Relaxed structures: R-3m Sr3P2O8(0001) on F-43m GaP(110)

4 cells of Sr3P2O8(0001) on 5 of GaP(110), with [1-210] along [001]; the film is strained by +3.4% and +1.3% in the plane and −1.1% along its normal. The learned potential PET-MAD placed the film on the substrate, for up to three pairs of terminations. DFT then relaxed up to 6 Å on each side of the interface, with the rest of the substrate held and the rest of the film rigid, and the same atoms of each slab alone.

The strained slab of R-3m Sr3P2O8(0001) alone (96 O, 24 P and 36 Sr atoms), relaxed in r2SCAN+rVV10:
156
Lattice="0 5.4344 0 -19.2136 0 0 0 0 30.72" pbc="T T F"
Sr -13.218 2.421 6.518
Sr -3.613 2.417 6.518
Sr -18.03 5.132 6.518
Sr -8.416 5.13 6.518
O -15.638 0.879 6.808
O -6.023 0.888 6.816
O -10.826 3.608 6.827
O -1.217 3.611 6.819
O -10.64 1.099 6.859
O -1.04 1.101 6.867
O -15.438 3.805 6.879
O -5.839 3.813 6.87
O -13.365 5.229 6.949
O -3.757 5.224 6.95
O -18.167 2.508 6.952
O -8.559 2.512 6.95
P -10.035 2.412 7.409
P -0.431 2.415 7.409
P -14.841 5.13 7.408
P -5.233 5.13 7.409
Sr -16.366 2.364 8.797
O -13.26 2.446 8.788
Sr -6.76 2.377 8.798
O -3.657 2.449 8.788
Sr -11.562 5.112 8.798
Sr -1.957 5.101 8.799
O -18.069 5.175 8.788
O -8.46 5.166 8.787
O -10.135 2.434 8.945
O -0.533 2.45 8.946
O -14.941 5.183 8.945
O -5.333 5.17 8.945
P -13.233 2.421 10.322
P -3.627 2.419 10.322
P -18.038 5.136 10.322
P -8.43 5.135 10.321
O -17.298 0.964 10.828
O -7.692 0.964 10.824
O -12.498 1.145 10.797
O -2.892 1.143 10.794
O -14.7 2.418 10.829
O -5.094 2.416 10.83
O -12.496 3.687 10.822
O -2.89 3.684 10.824
O -17.304 3.856 10.788
O -7.696 3.857 10.792
O -9.897 5.131 10.829
O -0.291 5.132 10.83
Sr -10.024 2.413 11.349
Sr -0.417 2.413 11.349
Sr -14.828 5.13 11.349
Sr -5.221 5.13 11.349
Sr -16.448 2.416 12.864
Sr -6.841 2.416 12.864
Sr -11.644 5.133 12.864
Sr -2.038 5.133 12.864
O -18.78 0.965 13.41
O -9.173 0.965 13.41
O -13.963 1.147 13.404
O -4.356 1.147 13.404
O -11.768 2.405 13.423
O -2.161 2.405 13.423
O -13.976 3.682 13.41
O -4.37 3.682 13.41
O -18.766 3.865 13.404
O -9.159 3.865 13.404
O -16.571 5.123 13.423
O -6.965 5.123 13.423
P -13.24 2.416 13.927
P -3.633 2.416 13.927
P -18.043 5.133 13.927
P -8.437 5.133 13.927
O -16.411 2.407 15.266
O -6.804 2.407 15.266
O -11.608 5.125 15.266
O -2.001 5.125 15.266
Sr -10.036 2.415 15.361
Sr -0.429 2.415 15.361
Sr -14.839 5.133 15.361
Sr -5.232 5.133 15.361
O -13.255 2.417 15.456
O -3.648 2.417 15.456
O -18.058 5.135 15.456
O -8.451 5.135 15.456
P -16.431 2.412 16.795
P -6.824 2.412 16.795
P -11.628 5.129 16.795
P -2.021 5.129 16.795
O -10.905 0.963 17.318
O -1.298 0.963 17.318
O -15.696 1.146 17.316
O -6.09 1.146 17.316
O -17.904 2.424 17.296
O -8.297 2.424 17.296
O -15.708 3.68 17.318
O -6.101 3.68 17.318
O -10.893 3.864 17.316
O -1.286 3.864 17.316
O -13.1 5.141 17.296
O -3.494 5.141 17.296
Sr -13.226 2.413 17.86
Sr -3.62 2.413 17.86
Sr -18.03 5.13 17.86
Sr -8.423 5.13 17.86
Sr -10.043 2.416 19.374
Sr -0.436 2.416 19.374
Sr -14.847 5.133 19.374
Sr -5.24 5.133 19.374
O -12.376 0.969 19.904
O -2.77 0.969 19.904
O -17.182 1.147 19.894
O -7.575 1.147 19.894
O -14.976 2.413 19.912
O -5.37 2.413 19.912
O -17.18 3.686 19.904
O -7.573 3.686 19.904
O -12.379 3.864 19.894
O -2.772 3.864 19.894
O -10.173 5.13 19.912
O -0.566 5.13 19.912
P -16.449 2.414 20.399
P -6.843 2.414 20.399
P -11.646 5.131 20.399
P -2.039 5.131 20.399
O -9.99 2.397 21.768
O -0.383 2.397 21.768
O -14.793 5.114 21.768
O -5.187 5.114 21.768
O -16.462 2.405 21.932
Sr -13.258 2.425 21.931
O -6.855 2.405 21.932
Sr -3.651 2.425 21.931
Sr -18.061 5.143 21.931
O -11.658 5.122 21.932
Sr -8.454 5.143 21.931
O -2.051 5.122 21.932
P -10.032 2.413 23.309
P -0.425 2.413 23.309
P -14.835 5.13 23.309
P -5.229 5.13 23.309
O -14.133 0.965 23.845
O -4.527 0.965 23.845
O -11.5 2.405 23.807
O -1.893 2.405 23.807
O -18.937 3.682 23.845
O -9.33 3.682 23.845
O -16.303 5.122 23.807
O -6.696 5.122 23.807
O -18.915 1.164 23.864
O -9.308 1.164 23.864
O -14.112 3.881 23.864
O -4.505 3.881 23.864
Sr -16.438 2.413 24.202
Sr -6.831 2.413 24.202
Sr -11.634 5.13 24.202
Sr -2.027 5.13 24.202
